Relaxed structures from a DFT study of O3 adsorbed on Si0.5Ge0.5(100), with OH on each dimer's Si and H on its Ge, on alternate sides of the row

They can include metastable forms and reference structures, such as a clean host or a free molecule. Learned potentials proposed many of the starting structures, and made any amorphous part.

A slab (Ge28H24O7Si28), relaxed in r2SCAN+rVV10 with the first 32 atoms held:
87
Lattice="11.0667 0 0 0 11.0667 0 0 0 28" pbc="T T F"
H 3.598 0.842 5.015
H 9.121 0.841 5.006
H 4.704 1.916 5.021
H 10.257 1.954 5.036
H 0.807 3.582 5.037
H 6.372 3.599 5.017
H 1.93 4.685 5.029
H 7.483 4.721 5.046
H 9.133 6.326 5.044
H 3.584 6.371 5
H 4.724 7.489 5.036
H 10.237 7.505 5.044
H 0.831 9.102 5.049
H 6.342 9.119 5.042
H 1.928 10.234 5.017
H 7.467 10.225 5.018
Ge 2.767 0 5.959
Ge 8.3 0 5.959
Si 0 2.767 5.959
Ge 5.533 2.767 5.959
Ge 2.767 5.533 5.959
Si 8.3 5.533 5.959
Si 0 8.3 5.959
Si 5.533 8.3 5.959
Si 1.383 1.383 7.343
Ge 6.917 1.383 7.343
Si 4.15 4.15 7.343
Ge 9.683 4.15 7.343
Si 1.383 6.917 7.343
Si 6.917 6.917 7.343
Ge 4.15 9.683 7.343
Ge 9.683 9.683 7.343
Si 2.732 2.809 8.669
Si 0.021 5.529 8.717
Ge 5.545 5.521 8.72
Ge 2.759 8.274 8.74
Si 8.27 8.287 8.689
Si 5.548 11.055 8.705
Ge 0.001 0.038 8.758
Ge 8.331 2.748 8.795
Ge 4.122 1.389 9.99
Si 1.37 4.14 10.104
Si 6.963 4.192 10.089
Ge 9.612 6.874 10.058
Si 1.397 9.694 10.055
Ge 6.905 9.661 10.125
Si 9.715 1.392 10.221
Ge 4.186 6.918 10.205
Si 2.754 0.007 11.352
Ge 5.576 2.775 11.369
Ge 11.062 8.308 11.369
Si 0.045 2.777 11.537
Si 8.126 5.632 11.51
Ge 2.733 5.501 11.581
Si 5.534 8.345 11.598
Ge 8.36 11.002 11.604
Si 1.427 1.294 12.8
Ge 9.677 4.29 12.789
Si 4.066 9.77 12.802
Ge 6.805 1.328 12.904
Ge 4.172 4.024 12.894
Ge 1.325 6.984 12.926
Si 9.785 9.571 12.924
Si 6.847 7.08 13.136
Si 4.953 0.409 14.135
Ge 3.231 2.154 14.129
Ge 8.209 2.89 14.126
Ge 2.278 8.89 14.118
Si 0.492 10.595 14.066
Si 5.654 5.31 14.248
Si 10.598 6.02 14.16
Ge 8.893 7.764 14.226
O 5.814 8.093 14.469
O 6.91 4.194 14.865
H 8.715 2.433 15.507
O 4.926 5.836 15.544
H 2.815 2.531 15.564
H 2.696 8.551 15.555
O 11.059 11.057 15.583
O 10.972 5.401 15.651
O 5.823 7.648 15.682
H 8.658 8.21 15.675
O 5.297 10.942 15.659
H 7.007 4.358 15.815
H 0.627 0.481 16.113
H 0.576 5.864 16.161
H 5.609 0.514 16.304

A slab (Ge28H24O7Si28), relaxed in r2SCAN+rVV10 with the first 32 atoms held:
87
Lattice="11.0667 0 0 0 11.0667 0 0 0 28" pbc="T T F"
H 3.598 0.842 5.015
H 9.121 0.841 5.006
H 4.704 1.916 5.021
H 10.257 1.954 5.036
H 0.807 3.582 5.037
H 6.372 3.599 5.017
H 1.93 4.685 5.029
H 7.483 4.721 5.046
H 9.133 6.326 5.044
H 3.584 6.371 5
H 4.724 7.489 5.036
H 10.237 7.505 5.044
H 0.831 9.102 5.049
H 6.342 9.119 5.042
H 1.928 10.234 5.017
H 7.467 10.225 5.018
Ge 2.767 0 5.959
Ge 8.3 0 5.959
Si 0 2.767 5.959
Ge 5.533 2.767 5.959
Ge 2.767 5.533 5.959
Si 8.3 5.533 5.959
Si 0 8.3 5.959
Si 5.533 8.3 5.959
Si 1.383 1.383 7.343
Ge 6.917 1.383 7.343
Si 4.15 4.15 7.343
Ge 9.683 4.15 7.343
Si 1.383 6.917 7.343
Si 6.917 6.917 7.343
Ge 4.15 9.683 7.343
Ge 9.683 9.683 7.343
Si 2.735 2.795 8.678
Si 0.038 5.517 8.702
Ge 5.537 5.529 8.704
Ge 2.75 8.285 8.74
Si 8.254 8.3 8.688
Si 5.544 11.056 8.714
Ge 0.01 0.041 8.777
Ge 8.336 2.737 8.789
Ge 4.153 1.407 10.018
Si 6.941 4.176 10.046
Ge 9.647 6.897 10
Si 1.363 4.12 10.104
Si 1.42 9.704 10.095
Si 9.707 1.389 10.24
Ge 4.146 6.893 10.185
Ge 6.889 9.665 10.153
Si 2.818 0.01 11.413
Ge 5.531 2.866 11.392
Si 8.252 5.539 11.387
Ge 11.022 8.341 11.369
Si 0.068 2.745 11.563
Ge 2.699 5.486 11.575
Si 5.554 8.243 11.588
Ge 8.312 11.044 11.636
Ge 9.703 4.266 12.816
Si 3.957 9.513 12.783
Si 1.482 1.288 12.864
Ge 6.802 1.467 12.896
Ge 1.22 6.93 12.884
Si 6.978 6.851 12.872
Si 9.751 9.616 12.935
Ge 4.198 4.17 12.956
O 4.802 10.377 14.048
Ge 8.781 7.794 14.147
Ge 2.16 8.763 14.125
Si 0.489 10.579 14.095
Ge 3.184 2.338 14.201
Ge 8.178 2.976 14.158
Si 10.507 6.045 14.158
Si 5.677 5.496 14.316
Si 5.175 0.99 14.586
O 6.897 4.273 14.882
O 5.54 9.444 14.933
H 8.694 2.465 15.506
H 2.675 8.425 15.526
H 2.639 2.797 15.561
O 5.065 6.102 15.592
H 8.362 8.154 15.575
O 11.065 11.009 15.614
O 10.878 5.457 15.655
H 5.737 10.148 15.656
H 6.78 4.21 15.845
O 5.696 0.704 16.02
H 0.632 0.376 16.192
H 0.429 5.953 16.202

A slab (Ge28H24O7Si28), relaxed in r2SCAN+rVV10 with the first 32 atoms held:
87
Lattice="11.0667 0 0 0 11.0667 0 0 0 28" pbc="T T F"
H 3.598 0.842 5.015
H 9.121 0.841 5.006
H 4.704 1.916 5.021
H 10.257 1.954 5.036
H 0.807 3.582 5.037
H 6.372 3.599 5.017
H 1.93 4.685 5.029
H 7.483 4.721 5.046
H 9.133 6.326 5.044
H 3.584 6.371 5
H 4.724 7.489 5.036
H 10.237 7.505 5.044
H 0.831 9.102 5.049
H 6.342 9.119 5.042
H 1.928 10.234 5.017
H 7.467 10.225 5.018
Ge 2.767 0 5.959
Ge 8.3 0 5.959
Si 0 2.767 5.959
Ge 5.533 2.767 5.959
Ge 2.767 5.533 5.959
Si 8.3 5.533 5.959
Si 0 8.3 5.959
Si 5.533 8.3 5.959
Si 1.383 1.383 7.343
Ge 6.917 1.383 7.343
Si 4.15 4.15 7.343
Ge 9.683 4.15 7.343
Si 1.383 6.917 7.343
Si 6.917 6.917 7.343
Ge 4.15 9.683 7.343
Ge 9.683 9.683 7.343
Si 2.732 2.803 8.676
Si 0.037 5.519 8.701
Ge 5.539 5.53 8.723
Ge 2.756 8.274 8.741
Si 8.26 8.295 8.69
Si 5.543 11.06 8.714
Ge 0.002 0.044 8.758
Ge 8.333 2.738 8.787
Ge 4.133 1.401 10.014
Ge 9.655 6.894 10.013
Si 1.364 4.135 10.107
Si 6.939 4.158 10.068
Si 1.401 9.702 10.052
Ge 6.899 9.668 10.145
Si 9.717 1.397 10.225
Ge 4.164 6.911 10.219
Ge 5.527 2.83 11.416
Si 8.26 5.527 11.398
Ge 11.054 8.334 11.365
Si 2.778 11.05 11.359
Si 0.057 2.76 11.554
Ge 2.708 5.486 11.592
Si 5.541 8.316 11.619
Ge 8.347 11.036 11.614
Si 1.452 1.275 12.808
Si 6.983 6.88 12.847
Si 4.077 9.748 12.837
Ge 6.786 1.368 12.909
Ge 9.72 4.278 12.855
Ge 1.301 6.997 12.907
Si 9.769 9.597 12.922
Ge 4.141 4.09 12.986
Si 4.958 0.414 14.138
Ge 2.266 8.868 14.134
Si 0.493 10.59 14.075
Ge 3.235 2.155 14.154
Ge 8.143 2.95 14.162
Si 5.668 5.466 14.213
Si 10.584 6.09 14.195
Ge 8.798 7.779 14.153
O 6.842 4.286 14.887
O 2.629 5.173 15.299
O 5.094 6.297 15.43
H 2.802 2.417 15.603
H 8.621 2.516 15.56
H 8.363 8.166 15.57
H 2.662 8.512 15.57
O 5.329 10.918 15.647
O 11.05 11.059 15.584
O 11.035 5.689 15.717
H 6.985 4.488 15.823
H 0.944 5.611 15.82
O 3.657 5.07 16.03
H 0.629 0.431 16.145
H 5.613 0.482 16.313

A slab (Ge28H24O7Si28), relaxed in r2SCAN+rVV10 with the first 32 atoms held:
87
Lattice="11.0667 0 0 0 11.0667 0 0 0 28" pbc="T T F"
H 3.598 0.842 5.015
H 9.121 0.841 5.006
H 4.704 1.916 5.021
H 10.257 1.954 5.036
H 0.807 3.582 5.037
H 6.372 3.599 5.017
H 1.93 4.685 5.029
H 7.483 4.721 5.046
H 9.133 6.326 5.044
H 3.584 6.371 5
H 4.724 7.489 5.036
H 10.237 7.505 5.044
H 0.831 9.102 5.049
H 6.342 9.119 5.042
H 1.928 10.234 5.017
H 7.467 10.225 5.018
Ge 2.767 0 5.959
Ge 8.3 0 5.959
Si 0 2.767 5.959
Ge 5.533 2.767 5.959
Ge 2.767 5.533 5.959
Si 8.3 5.533 5.959
Si 0 8.3 5.959
Si 5.533 8.3 5.959
Si 1.383 1.383 7.343
Ge 6.917 1.383 7.343
Si 4.15 4.15 7.343
Ge 9.683 4.15 7.343
Si 1.383 6.917 7.343
Si 6.917 6.917 7.343
Ge 4.15 9.683 7.343
Ge 9.683 9.683 7.343
Si 5.502 0.03 8.694
Si 2.715 2.826 8.694
Ge 5.609 5.442 8.652
Si 0.041 5.53 8.719
Si 8.247 8.311 8.689
Ge 0.015 0.025 8.779
Ge 8.354 2.712 8.802
Ge 2.763 8.28 8.757
Ge 4.101 1.424 10.045
Ge 4.205 6.771 10.047
Ge 9.659 6.924 10.024
Si 6.982 4.149 10.09
Si 1.427 9.728 10.131
Ge 6.854 9.721 10.076
Si 1.37 4.161 10.167
Si 9.71 1.351 10.264
Si 5.471 8.256 11.338
Ge 5.546 2.816 11.398
Si 8.358 5.494 11.424
Ge 11.043 8.354 11.409
Si 2.646 0.17 11.477
Si 0.015 2.784 11.576
Ge 2.788 5.556 11.612
Ge 8.257 10.999 11.636
O 4.149 8.758 12.127
O 6.412 7.851 12.591
Si 1.337 1.41 12.928
Ge 6.847 1.465 12.931
Ge 9.709 4.205 12.892
Ge 1.32 7.03 12.941
Si 9.677 9.566 12.947
Ge 4.276 4.165 12.978
Si 3.574 9.886 13.125
Si 7.308 6.624 13.174
Ge 3.171 2.368 14.206
Ge 7.895 3.232 14.188
Si 10.726 5.926 14.183
O 4.736 10.409 14.158
Si 0.212 10.747 14.15
Si 6.16 4.938 14.306
Ge 9.064 7.678 14.353
Ge 1.843 8.963 14.384
Si 5.107 0.908 14.465
O 10.629 0.234 15.575
H 2.72 2.842 15.602
H 8.33 2.765 15.589
O 0.143 5.27 15.628
H 8.699 8.069 15.789
H 2.247 8.618 15.824
O 5.753 5.343 15.86
O 5.557 1.118 16.032
H 0.07 0.896 16.052
H 0.649 5.844 16.21
H 6.431 0.808 16.29
H 5.447 4.623 16.419

A slab (Ge28H24O7Si28), relaxed in r2SCAN+rVV10 with the first 32 atoms held:
87
Lattice="11.0667 0 0 0 11.0667 0 0 0 28" pbc="T T F"
H 3.598 0.842 5.015
H 9.121 0.841 5.006
H 4.704 1.916 5.021
H 10.257 1.954 5.036
H 0.807 3.582 5.037
H 6.372 3.599 5.017
H 1.93 4.685 5.029
H 7.483 4.721 5.046
H 9.133 6.326 5.044
H 3.584 6.371 5
H 4.724 7.489 5.036
H 10.237 7.505 5.044
H 0.831 9.102 5.049
H 6.342 9.119 5.042
H 1.928 10.234 5.017
H 7.467 10.225 5.018
Ge 2.767 0 5.959
Ge 8.3 0 5.959
Si 0 2.767 5.959
Ge 5.533 2.767 5.959
Ge 2.767 5.533 5.959
Si 8.3 5.533 5.959
Si 0 8.3 5.959
Si 5.533 8.3 5.959
Si 1.383 1.383 7.343
Ge 6.917 1.383 7.343
Si 4.15 4.15 7.343
Ge 9.683 4.15 7.343
Si 1.383 6.917 7.343
Si 6.917 6.917 7.343
Ge 4.15 9.683 7.343
Ge 9.683 9.683 7.343
Si 2.732 2.799 8.667
Si 0.065 5.489 8.701
Ge 5.525 5.547 8.717
Ge 2.765 8.273 8.746
Si 8.235 8.316 8.678
Si 5.552 11.037 8.723
Ge 0.003 0.036 8.759
Ge 8.367 2.732 8.803
Ge 4.111 1.374 9.984
Ge 9.672 6.955 9.976
Si 1.382 4.111 10.132
Si 6.856 4.133 10.08
Si 1.415 9.705 10.059
Si 9.719 1.367 10.249
Ge 4.17 6.919 10.24
Ge 6.92 9.668 10.192
Si 8.544 5.261 11.136
Ge 5.533 2.694 11.42
Ge 0.013 8.335 11.379
Si 2.785 11.05 11.378
Si 0.084 2.705 11.56
Ge 2.741 5.472 11.601
Ge 8.32 0.004 11.671
Si 5.537 8.321 11.658
Si 1.483 1.268 12.853
Ge 4.22 4.062 12.938
Ge 9.672 4.139 12.869
Ge 1.296 6.951 12.899
Si 9.781 9.617 12.914
Si 4.089 9.785 12.874
Ge 6.727 1.306 13.027
Si 6.539 7.269 13.574
Ge 7.759 3.239 14.099
Si 10.514 6.021 14.074
Ge 8.833 7.787 14.124
Ge 2.272 8.826 14.096
Si 0.521 10.555 14.094
Ge 3.269 2.188 14.168
Si 6.059 5.003 14.159
Si 4.872 0.336 14.442
O 5.643 8.065 14.735
H 2.74 2.645 15.54
H 8.226 3.028 15.548
H 2.613 8.403 15.527
O 6.072 0.395 15.647
O 10.819 5.459 15.599
H 5.555 7.615 15.584
H 8.716 8.167 15.615
O 0.067 10.961 15.63
O 5.675 5.341 15.752
O 4.019 10.74 15.852
H 0.769 0.186 16.22
H 5.511 4.596 16.339
H 10.964 6.11 16.291
O 5.16 10.944 16.703

A slab (Ge28H24O7Si28), relaxed in r2SCAN+rVV10 with the first 32 atoms held:
87
Lattice="11.0667 0 0 0 11.0667 0 0 0 28" pbc="T T F"
H 3.598 0.842 5.015
H 9.121 0.841 5.006
H 4.704 1.916 5.021
H 10.257 1.954 5.036
H 0.807 3.582 5.037
H 6.372 3.599 5.017
H 1.93 4.685 5.029
H 7.483 4.721 5.046
H 9.133 6.326 5.044
H 3.584 6.371 5
H 4.724 7.489 5.036
H 10.237 7.505 5.044
H 0.831 9.102 5.049
H 6.342 9.119 5.042
H 1.928 10.234 5.017
H 7.467 10.225 5.018
Ge 2.767 0 5.959
Ge 8.3 0 5.959
Si 0 2.767 5.959
Ge 5.533 2.767 5.959
Ge 2.767 5.533 5.959
Si 8.3 5.533 5.959
Si 0 8.3 5.959
Si 5.533 8.3 5.959
Si 1.383 1.383 7.343
Ge 6.917 1.383 7.343
Si 4.15 4.15 7.343
Ge 9.683 4.15 7.343
Si 1.383 6.917 7.343
Si 6.917 6.917 7.343
Ge 4.15 9.683 7.343
Ge 9.683 9.683 7.343
Si 2.729 2.803 8.669
Si 0.054 5.502 8.713
Ge 5.537 5.53 8.723
Ge 2.76 8.275 8.748
Si 8.262 8.294 8.678
Si 5.551 11.039 8.72
Ge 0.001 0.043 8.762
Ge 8.338 2.752 8.806
Ge 4.113 1.378 9.983
Ge 9.636 6.889 10.003
Si 1.381 4.123 10.134
Si 6.912 4.172 10.101
Si 1.409 9.704 10.066
Si 9.71 1.392 10.234
Ge 4.173 6.916 10.227
Ge 6.921 9.649 10.157
Ge 5.535 2.731 11.385
Si 8.278 5.53 11.394
Ge 11.064 8.311 11.353
Si 2.779 11.062 11.38
Si 0.055 2.745 11.574
Ge 2.758 5.472 11.633
Si 5.553 8.312 11.647
Ge 8.335 11.037 11.643
Si 1.46 1.29 12.847
Ge 9.634 4.209 12.838
Ge 6.761 1.319 12.941
Ge 1.302 6.971 12.899
Si 9.79 9.593 12.903
Si 4.117 9.804 12.864
Ge 4.234 4.039 12.968
Si 6.626 7.154 13.473
Ge 7.805 3.202 14.142
Si 10.525 6.029 14.146
Ge 2.278 8.88 14.135
Si 0.51 10.571 14.104
Ge 3.241 2.171 14.198
Si 6.104 4.934 14.209
Ge 8.848 7.792 14.181
Si 4.929 0.417 14.467
O 5.623 7.919 14.593
H 5.587 7.531 15.478
H 2.713 2.639 15.564
H 8.273 2.887 15.572
H 2.614 8.447 15.563
O 6.035 0.865 15.714
O 10.895 5.462 15.653
H 8.71 8.242 15.652
O 0.166 10.935 15.679
O 5.713 5.298 15.79
O 4.33 10.571 15.817
H 10.483 0.442 15.861
H 0.002 6.106 16.345
H 5.627 4.566 16.407
O 5.213 0.2 16.743

A slab (Ge28H24O7Si28), relaxed in r2SCAN+rVV10 with the first 32 atoms held:
87
Lattice="11.0667 0 0 0 11.0667 0 0 0 28" pbc="T T F"
H 3.598 0.842 5.015
H 9.121 0.841 5.006
H 4.704 1.916 5.021
H 10.257 1.954 5.036
H 0.807 3.582 5.037
H 6.372 3.599 5.017
H 1.93 4.685 5.029
H 7.483 4.721 5.046
H 9.133 6.326 5.044
H 3.584 6.371 5
H 4.724 7.489 5.036
H 10.237 7.505 5.044
H 0.831 9.102 5.049
H 6.342 9.119 5.042
H 1.928 10.234 5.017
H 7.467 10.225 5.018
Ge 2.767 0 5.959
Ge 8.3 0 5.959
Si 0 2.767 5.959
Ge 5.533 2.767 5.959
Ge 2.767 5.533 5.959
Si 8.3 5.533 5.959
Si 0 8.3 5.959
Si 5.533 8.3 5.959
Si 1.383 1.383 7.343
Ge 6.917 1.383 7.343
Si 4.15 4.15 7.343
Ge 9.683 4.15 7.343
Si 1.383 6.917 7.343
Si 6.917 6.917 7.343
Ge 4.15 9.683 7.343
Ge 9.683 9.683 7.343
Si 2.724 2.807 8.678
Si 0.05 5.516 8.71
Ge 5.535 5.531 8.724
Ge 2.754 8.274 8.746
Si 8.26 8.302 8.693
Si 5.549 11.047 8.72
Ge 0.001 0.042 8.763
Ge 8.332 2.74 8.792
Ge 4.118 1.385 9.991
Ge 9.668 6.903 9.997
Si 1.369 4.132 10.136
Si 6.935 4.164 10.069
Si 1.395 9.694 10.062
Si 9.719 1.402 10.226
Ge 4.159 6.912 10.223
Ge 6.907 9.668 10.169
Ge 5.529 2.779 11.378
Si 8.289 5.539 11.372
Ge 11.063 8.318 11.388
Si 2.771 11.048 11.364
Si 0.037 2.771 11.588
Ge 2.722 5.49 11.64
Si 5.541 8.295 11.643
Ge 8.345 11.065 11.638
Si 1.459 1.291 12.816
Si 6.995 6.843 12.845
Si 4.08 9.751 12.837
Ge 6.837 1.444 12.938
Ge 9.65 4.244 12.871
Si 9.773 9.615 12.919
Ge 4.226 4.094 12.979
Ge 1.282 6.972 12.973
Si 5.008 0.425 14.12
Ge 3.269 2.159 14.143
Ge 8.777 7.806 14.136
Si 0.489 10.613 14.095
Ge 7.782 3.338 14.179
Si 6.069 5.097 14.158
Si 10.494 6.073 14.215
Ge 2.258 8.889 14.157
O 2.906 5.37 15.54
O 11.036 0.004 15.596
H 2.826 2.425 15.589
H 8.191 2.962 15.611
H 8.334 8.189 15.55
H 2.682 8.56 15.594
O 5.368 10.915 15.625
O 5.66 5.559 15.674
H 4.69 5.653 15.779
O 10.704 5.729 15.785
H 0.564 0.524 16.144
H 0.375 5.151 16.097
H 5.825 0.426 16.24
O 2.716 4.853 16.739
O 1.555 4.306 16.928

A slab (Ge28H24O7Si28, net moment 1 μB), relaxed in r2SCAN+rVV10 with the first 32 atoms held:
87
Lattice="11.0667 0 0 0 11.0667 0 0 0 28" pbc="T T F"
H 3.598 0.842 5.015
H 9.121 0.841 5.006
H 4.704 1.916 5.021
H 10.257 1.954 5.036
H 0.807 3.582 5.037
H 6.372 3.599 5.017
H 1.93 4.685 5.029
H 7.483 4.721 5.046
H 9.133 6.326 5.044
H 3.584 6.371 5
H 4.724 7.489 5.036
H 10.237 7.505 5.044
H 0.831 9.102 5.049
H 6.342 9.119 5.042
H 1.928 10.234 5.017
H 7.467 10.225 5.018
Ge 2.767 0 5.959
Ge 8.3 0 5.959
Si 0 2.767 5.959
Ge 5.533 2.767 5.959
Ge 2.767 5.533 5.959
Si 8.3 5.533 5.959
Si 0 8.3 5.959
Si 5.533 8.3 5.959
Si 1.383 1.383 7.343
Ge 6.917 1.383 7.343
Si 4.15 4.15 7.343
Ge 9.683 4.15 7.343
Si 1.383 6.917 7.343
Si 6.917 6.917 7.343
Ge 4.15 9.683 7.343
Ge 9.683 9.683 7.343
Si 2.724 2.806 8.67
Si 0.049 5.509 8.712
Ge 5.535 5.537 8.726
Si 8.254 8.301 8.683
Si 5.548 11.04 8.726
Ge 0.001 0.042 8.764
Ge 8.333 2.747 8.799
Ge 2.761 8.278 8.752
Ge 4.109 1.384 9.981
Ge 9.656 6.914 9.993
Si 1.375 4.128 10.131
Si 6.916 4.162 10.082
Si 1.413 9.712 10.064
Si 9.711 1.395 10.225
Ge 4.175 6.925 10.232
Ge 6.915 9.651 10.171
Si 2.771 0.011 11.386
Ge 5.527 2.745 11.382
Si 8.325 5.497 11.354
Ge 11.065 8.331 11.36
Si 0.048 2.749 11.577
Ge 2.748 5.484 11.624
Ge 8.331 11.052 11.648
Si 5.535 8.328 11.677
Si 1.447 1.299 12.849
Ge 9.648 4.206 12.846
Ge 6.758 1.346 12.939
Ge 1.303 6.985 12.902
Si 9.784 9.607 12.907
Si 4.106 9.829 12.862
Ge 4.218 4.056 12.957
Si 6.565 7.225 13.55
Ge 7.776 3.248 14.141
Si 10.522 6.038 14.142
Ge 2.273 8.894 14.142
Si 0.504 10.584 14.111
Ge 3.22 2.202 14.192
Si 6.061 4.982 14.203
Ge 8.838 7.794 14.161
Si 4.89 0.441 14.477
O 5.646 8.028 14.695
H 2.694 2.678 15.556
H 8.237 2.946 15.576
H 5.59 7.632 15.573
H 8.703 8.222 15.639
H 2.612 8.465 15.571
O 6.015 0.888 15.702
O 10.884 5.488 15.656
O 0.162 10.946 15.687
O 5.663 5.315 15.79
O 4.286 10.62 15.838
H 10.485 0.46 15.87
H 11.036 6.14 16.346
H 5.509 4.567 16.375
O 5.187 0.251 16.749

A slab (Ge28H24O7Si28, net moment 1 μB), relaxed in r2SCAN+rVV10 with the first 32 atoms held:
87
Lattice="11.0667 0 0 0 11.0667 0 0 0 28" pbc="T T F"
H 3.598 0.842 5.015
H 9.121 0.841 5.006
H 4.704 1.916 5.021
H 10.257 1.954 5.036
H 0.807 3.582 5.037
H 6.372 3.599 5.017
H 1.93 4.685 5.029
H 7.483 4.721 5.046
H 9.133 6.326 5.044
H 3.584 6.371 5
H 4.724 7.489 5.036
H 10.237 7.505 5.044
H 0.831 9.102 5.049
H 6.342 9.119 5.042
H 1.928 10.234 5.017
H 7.467 10.225 5.018
Ge 2.767 0 5.959
Ge 8.3 0 5.959
Si 0 2.767 5.959
Ge 5.533 2.767 5.959
Ge 2.767 5.533 5.959
Si 8.3 5.533 5.959
Si 0 8.3 5.959
Si 5.533 8.3 5.959
Si 1.383 1.383 7.343
Ge 6.917 1.383 7.343
Si 4.15 4.15 7.343
Ge 9.683 4.15 7.343
Si 1.383 6.917 7.343
Si 6.917 6.917 7.343
Ge 4.15 9.683 7.343
Ge 9.683 9.683 7.343
Si 2.724 2.806 8.68
Si 0.047 5.517 8.715
Ge 5.536 5.53 8.727
Si 8.259 8.302 8.695
Si 5.547 11.047 8.724
Ge 0.001 0.043 8.767
Ge 8.332 2.743 8.796
Ge 2.752 8.275 8.751
Ge 4.119 1.385 9.99
Ge 9.665 6.904 10
Si 1.368 4.133 10.135
Si 6.937 4.163 10.07
Si 1.393 9.693 10.064
Si 9.717 1.402 10.226
Ge 4.158 6.912 10.221
Ge 6.907 9.669 10.169
Ge 5.526 2.784 11.379
Si 8.286 5.542 11.38
Ge 11.062 8.314 11.395
Si 2.77 11.049 11.364
Si 0.035 2.774 11.602
Ge 8.344 0.001 11.655
Ge 2.72 5.489 11.652
Si 5.541 8.296 11.653
Si 1.46 1.29 12.82
Si 4.079 9.753 12.836
Ge 6.836 1.452 12.935
Ge 9.646 4.251 12.881
Si 6.987 6.84 12.857
Si 9.772 9.611 12.926
Ge 4.221 4.086 12.971
Ge 1.286 6.973 12.972
Si 4.992 0.439 14.132
Si 0.489 10.615 14.107
Ge 3.263 2.17 14.154
Ge 7.763 3.358 14.203
Si 6.035 5.109 14.184
Ge 8.769 7.809 14.154
Ge 2.256 8.892 14.173
Si 10.495 6.086 14.254
O 11.032 0.021 15.599
H 2.818 2.451 15.592
H 8.186 2.96 15.624
O 2.935 5.503 15.602
H 8.318 8.207 15.561
H 2.685 8.552 15.603
O 5.364 10.92 15.627
O 5.572 5.578 15.668
H 4.575 5.638 15.757
O 10.736 5.744 15.805
H 0.529 0.594 16.126
H 0.437 5.164 16.115
H 5.672 0.46 16.305
O 2.709 4.777 16.715
O 1.505 4.246 16.782

A slab (Ge28H24O4Si28), relaxed in r2SCAN+rVV10 with the first 32 atoms held:
84
Lattice="11.0667 0 0 0 11.0667 0 0 0 28" pbc="T T F"
H 3.598 0.842 5.015
H 9.121 0.841 5.006
H 4.704 1.916 5.021
H 10.257 1.954 5.036
H 0.807 3.582 5.037
H 6.372 3.599 5.017
H 1.93 4.685 5.029
H 7.483 4.721 5.046
H 9.133 6.326 5.044
H 3.584 6.371 5
H 4.724 7.489 5.036
H 10.237 7.505 5.044
H 0.831 9.102 5.049
H 6.342 9.119 5.042
H 1.928 10.234 5.017
H 7.467 10.225 5.018
Ge 2.767 0 5.959
Ge 8.3 0 5.959
Si 0 2.767 5.959
Ge 5.533 2.767 5.959
Ge 2.767 5.533 5.959
Si 8.3 5.533 5.959
Si 0 8.3 5.959
Si 5.533 8.3 5.959
Si 1.383 1.383 7.343
Ge 6.917 1.383 7.343
Si 4.15 4.15 7.343
Ge 9.683 4.15 7.343
Si 1.383 6.917 7.343
Si 6.917 6.917 7.343
Ge 4.15 9.683 7.343
Ge 9.683 9.683 7.343
Si 2.736 2.799 8.668
Si 0.064 5.49 8.701
Ge 5.523 5.554 8.718
Ge 2.766 8.271 8.747
Si 8.241 8.313 8.681
Si 5.554 11.034 8.722
Ge 11.064 0.035 8.755
Ge 8.361 2.732 8.799
Ge 4.116 1.371 9.985
Ge 9.678 6.95 9.982
Si 1.387 4.118 10.133
Si 6.873 4.149 10.067
Si 1.406 9.701 10.05
Si 9.719 1.375 10.245
Ge 6.912 9.656 10.192
Ge 4.173 6.923 10.252
Si 8.52 5.295 11.163
Ge 5.548 2.701 11.402
Ge 0.031 8.322 11.382
Si 2.779 11.04 11.358
Si 0.092 2.709 11.553
Ge 2.751 5.468 11.618
Si 5.529 8.329 11.68
Ge 8.335 11.048 11.653
Si 1.488 1.264 12.824
Ge 4.222 4.027 12.943
Ge 9.688 4.152 12.862
Ge 1.324 6.965 12.935
Si 9.785 9.597 12.901
Si 4.118 9.85 12.868
Ge 6.774 1.325 12.989
Si 6.534 7.246 13.583
Ge 3.329 2.09 14.149
Ge 7.788 3.245 14.101
Si 6.062 4.977 14.148
Si 10.526 6.023 14.091
Ge 8.83 7.777 14.121
Ge 2.295 8.889 14.096
Si 0.501 10.581 14.066
Si 5.065 0.333 14.396
O 5.637 7.973 14.79
H 2.795 2.55 15.528
H 8.24 2.994 15.549
H 2.659 8.537 15.55
O 10.823 5.463 15.621
H 5.48 7.399 15.553
H 8.718 8.178 15.608
O 0.01 11.026 15.586
O 5.646 5.297 15.744
H 0.586 0.564 16.063
H 5.221 4.588 16.235
H 10.935 6.122 16.311
